Relaxed structures from a DFT study of the recoil ejection of Br from the surface of initially bare Cu(111), then modified (added Br: 9.1 per nm²)

They can include metastable forms, forms that only their symmetry keeps from distorting, and reference structures, such as a clean host or a free molecule. Many lattices were held, and may come from another functional. Learned potentials proposed many of the starting structures, and made any amorphous part.

A slab (6 Br and 60 Cu atoms), relaxed in r2SCAN with the first 24 atoms held:
66
Lattice="8.7209 0 0 -4.3605 7.5525 0 0 0 26.4" pbc="T T F"
Cu 2.907 0 2
Cu 7.267 0 2
Cu 0.727 1.259 2
Cu 5.087 1.259 2
Cu -1.454 2.518 2
Cu 2.907 2.518 2
Cu 0.727 3.776 2
Cu 5.087 3.776 2
Cu -1.454 5.035 2
Cu 2.907 5.035 2
Cu -3.634 6.294 2
Cu 0.727 6.294 2
Cu 1.454 0 4.056
Cu 5.814 0 4.056
Cu -0.727 1.259 4.056
Cu 3.634 1.259 4.056
Cu 1.453 2.518 4.056
Cu 5.814 2.518 4.056
Cu -0.727 3.776 4.056
Cu 3.634 3.776 4.056
Cu -2.907 5.035 4.056
Cu 1.453 5.035 4.056
Cu -0.727 6.294 4.056
Cu 3.634 6.294 4.056
Cu 2.174 1.25 6.121
Cu 6.543 1.258 6.133
Cu -0.005 2.518 6.127
Cu 4.362 2.521 6.111
Cu -2.178 3.773 6.121
Cu 2.179 3.776 6.105
Cu -0.007 5.027 6.116
Cu 4.358 5.031 6.135
Cu -2.185 6.294 6.13
Cu 2.181 6.289 6.134
Cu -0.008 7.55 6.114
Cu 4.361 7.544 6.117
Cu 0.708 1.233 8.186
Cu 5.086 1.241 8.174
Cu 2.907 2.505 8.155
Cu 7.257 2.507 8.233
Cu 0.726 3.781 8.187
Cu 5.094 3.756 8.199
Cu -1.455 5.026 8.193
Cu 2.898 5.021 8.222
Cu 0.721 6.297 8.167
Cu 5.08 6.289 8.226
Cu -1.46 7.537 8.229
Cu 2.901 7.541 8.2
Cu 3.643 1.198 10.19
Cu 1.451 2.525 10.158
Cu 3.598 3.735 10.223
Cu 1.45 5.047 10.248
Cu 5.804 5.005 10.245
Cu -0.721 6.296 10.226
Cu 7.983 1.245 10.267
Cu 5.819 2.475 10.289
Cu -0.768 3.748 10.273
Cu 3.644 6.237 10.269
Cu -2.898 7.542 10.321
Br 2.058 7.47 11.588
Br 0.823 1.583 12.239
Br 4.181 2.379 12.237
Br -0.067 5.06 12.289
Br 5.101 5.741 12.438
Cu 6.5 3.661 12.525
Br 6.922 2.679 14.554
